Relaxed point defects in CuYO2 (R-3m)

Each is one defect in a periodic cell, named by the atoms that it adds and removes. Nearby atoms may have rearranged, and its site needn't be the most stable one. Unless it was free, the lattice is the bulk crystal's, which may come from another functional.

O in place of one Y atom (Cu16O33Y15, charge -5), loosely relaxed in r2SCAN:
64
Lattice="7.0656 -4.0793 -5.6668 0 8.1586 -5.6668 7.0656 4.0793 5.6668" pbc="T T T"
O 7.017 4.051 -9.587
Y 8.744 3.009 -8.5
Y 6.98 6.063 -8.492
Y 10.514 6.07 -8.302
Y 7.016 -0.052 -8.182
Y 3.46 6.093 -8.194
O 6.922 2.122 -7.519
O 5.294 4.927 -7.521
O 8.661 4.996 -7.437
Cu 6.942 1.945 -5.723
Cu 5.145 5.03 -5.725
Cu 9.284 5.365 -5.71
O 10.686 6.151 -4.696
O 7.019 1.679 -3.968
O 4.955 5.24 -3.971
O 3.488 2.01 -3.921
O 10.565 1.967 -3.902
O 6.985 8.168 -3.899
O 8.804 -1.098 -3.781
O 12.554 4.785 -3.78
O 8.56 4.943 -3.824
O 3.453 8.178 -3.788
O 10.417 8.468 -3.785
O 5.165 -1.066 -3.733
O 1.662 5 -3.733
Y 12.151 7.013 -3.205
Y 10.4 4.127 -3.064
Y 8.771 6.938 -3.059
Y 12.281 1.019 -2.795
Y 5.289 1.059 -2.84
Y 8.759 1.084 -2.792
Y 3.562 4.045 -2.838
Y 5.313 7.042 -2.799
Y 7.026 10.125 -2.786
O 10.564 6.1 -1.874
O 7.011 -0.056 -1.809
O 10.547 -0.004 -1.786
O 3.458 6.097 -1.809
O 5.27 9.131 -1.785
O 3.447 0.08 -1.744
O 1.802 2.939 -1.735
O 4.972 2.866 -1.672
O 9.193 2.862 -1.68
O 12.302 2.945 -1.688
O 7.068 6.523 -1.681
O 8.708 9.172 -1.69
Cu 10.561 6.106 -0.068
Cu 7.016 -0.003 -0.02
Cu 10.428 0.122 0.047
Cu 3.504 6.077 -0.021
Cu 5.332 8.969 0.05
Cu 3.446 0.14 0.071
Cu 1.843 2.909 0.079
Cu 5.035 2.898 0.11
Cu 9.07 2.89 0.098
Cu 12.183 2.943 0.115
Cu 7.04 6.417 0.099
Cu 8.649 9.061 0.114
O 5.219 3.007 1.909
O 8.81 3.009 1.902
O 7.014 6.129 1.903
Y 8.791 5.077 2.758
O 7.035 4.063 3.824
Cu 7.065 4.085 5.62

Cu in place of one O atom (Cu17O31Y16, charge +3), loosely relaxed in r2SCAN:
64
Lattice="7.0656 -4.0793 -5.6668 0 8.1586 -5.6668 7.0656 4.0793 5.6668" pbc="T T T"
Y 3.535 6.084 -8.475
Y 10.596 6.085 -8.475
O 7.067 2.084 -7.511
O 5.386 5.031 -7.523
O 8.749 5.035 -7.52
Cu 7.07 -2.715 -5.941
Cu 7.065 2.089 -5.676
Cu 5.409 5.048 -5.69
Cu 8.722 5.051 -5.687
Cu 5.356 -1.051 -5.625
Cu 8.776 -1.047 -5.622
Cu 3.493 8.101 -5.618
Cu 7.067 8.123 -5.631
Cu 10.636 8.1 -5.617
O 7.064 2.007 -3.861
O 5.302 5.074 -3.878
O 8.827 5.077 -3.874
O 5.316 -1.037 -3.822
O 8.813 -1.033 -3.82
O 3.522 1.992 -3.821
O 10.608 1.991 -3.823
O 1.768 5.109 -3.832
O 12.359 5.11 -3.836
O 3.514 8.098 -3.798
O 7.066 8.116 -3.832
O 10.615 8.097 -3.797
Y 3.565 4.029 -2.863
Y 10.567 4.029 -2.863
Y 1.796 0.98 -2.826
Y 5.293 1.03 -2.794
Y 8.84 1.035 -2.792
Y 12.333 0.982 -2.824
Y 7.065 4.054 -2.824
Y 5.33 7.094 -2.818
Y 8.802 7.095 -2.815
Y 7.065 -1.902 -2.674
Y 1.911 7.031 -2.637
Y 12.22 7.029 -2.639
O 3.54 -0.041 -1.769
O 7.067 0.034 -1.764
O 10.592 -0.043 -1.768
O 1.761 3.047 -1.767
O 12.37 3.045 -1.77
O 5.29 3.053 -1.794
O 8.842 3.057 -1.793
O 3.596 6.033 -1.759
O 10.538 6.033 -1.757
O 7.066 6.084 -1.772
O 5.325 9.168 -1.783
O 8.806 9.168 -1.78
Cu 7.065 11.057 -0.084
Cu 5.298 3.076 0.019
Cu 8.833 3.076 0.019
Cu 3.584 6.017 0.044
Cu 7.064 6.041 0.045
Cu 10.551 6.019 0.046
Cu 5.401 9.257 0.027
Cu 8.729 9.256 0.03
O 5.288 3.043 1.836
O 8.842 3.042 1.835
O 7.064 6.063 1.867
Y 7.066 1.984 2.719
Y 7.063 8.131 2.831
O 7.066 4.063 4.078
